Relaxed structures: In0.5625Ga0.4375As/In0.375Al0.625Sb on InAs(001)

Each layer is strained to the substrate's lattice, and an alloy is one quasirandom cell.

A superlattice of the two layers (Al15As24Ga11In22Sb24), relaxed in r2SCAN:
96
Lattice="8.6069 0 0 0 8.6069 0 0 0 36.593" pbc="T T T"
Ga 4.324 4.372 0.734
In 8.586 4.372 0.677
In 4.322 8.539 0.752
In 8.583 8.527 0.757
As 2.234 4.42 2.088
As 6.374 4.338 2.161
As 2.151 8.488 2.255
As 6.45 8.592 2.325
In 2.161 2.207 3.568
Ga 6.435 2.219 3.557
Ga 2.169 6.394 3.569
Ga 6.437 6.408 3.576
As 4.305 6.363 4.898
As 8.604 6.352 4.871
As 4.413 2.252 4.984
As 8.489 2.261 4.958
Ga 4.34 4.341 6.332
Ga 8.565 4.341 6.323
In 4.339 8.579 6.355
In 8.562 8.577 6.35
As 2.149 4.305 7.597
As 6.454 4.409 7.717
As 2.156 0.013 7.802
As 6.441 8.506 7.92
In 2.171 2.223 9.228
In 6.441 2.213 9.239
In 2.167 6.398 9.215
Ga 6.439 6.397 9.222
As 8.497 6.427 10.599
As 0.005 2.167 10.718
As 4.413 6.344 10.671
As 4.304 2.266 10.789
In 4.345 8.573 12.145
Ga 4.349 4.342 12.153
In 8.57 4.336 12.19
In 8.563 8.564 12.152
As 2.27 4.413 13.523
As 6.342 4.299 13.647
As 2.154 8.497 13.613
As 6.451 0.008 13.738
In 2.189 2.18 14.972
Ga 6.416 2.181 15.029
Ga 2.191 6.426 14.962
Ga 6.421 6.429 14.988
As 0.005 6.352 16.243
As 8.518 2.249 16.367
As 4.302 6.454 16.36
As 4.391 2.147 16.485
Al 4.322 4.341 17.728
Al 8.587 4.343 17.7
Al 4.324 8.564 17.727
In 8.589 8.561 17.741
Sb 2.146 4.386 19.244
Sb 6.461 4.413 19.285
Sb 2.254 8.526 19.357
Sb 6.354 8.507 19.397
In 2.185 2.189 20.955
In 6.423 2.191 20.958
Al 2.182 6.418 20.951
Al 6.427 6.42 21.002
Sb 0.013 6.446 22.485
Sb 0.002 2.145 22.643
Sb 4.291 6.353 22.587
Sb 4.303 2.243 22.743
In 0.004 4.34 24.316
Al 4.3 4.338 24.316
In 0.004 8.555 24.313
In 4.3 8.562 24.308
Sb 2.245 4.316 25.976
Sb 6.363 4.318 25.971
Sb 2.154 8.595 26.075
Sb 6.454 8.594 26.068
Al 2.179 2.181 27.566
Al 6.429 2.181 27.563
Al 2.18 6.426 27.574
Al 6.428 6.426 27.571
Sb 0.001 2.242 29.092
Sb 0 6.358 29.069
Sb 4.303 2.154 29.18
Sb 4.304 6.45 29.16
Al 0.003 4.317 30.736
Al 4.302 4.317 30.735
In 0.004 8.589 30.741
Al 4.302 8.59 30.726
Sb 2.154 4.38 32.291
Sb 6.454 4.369 32.281
Sb 2.257 8.529 32.385
Sb 6.353 8.539 32.374
Al 6.42 6.425 33.949
In 2.196 2.18 34.003
In 6.413 2.18 34.009
Al 2.192 6.424 33.983
Sb 8.593 6.473 35.449
Sb 4.325 6.36 35.583
Sb 0.003 2.123 35.678
Sb 4.301 2.246 35.808
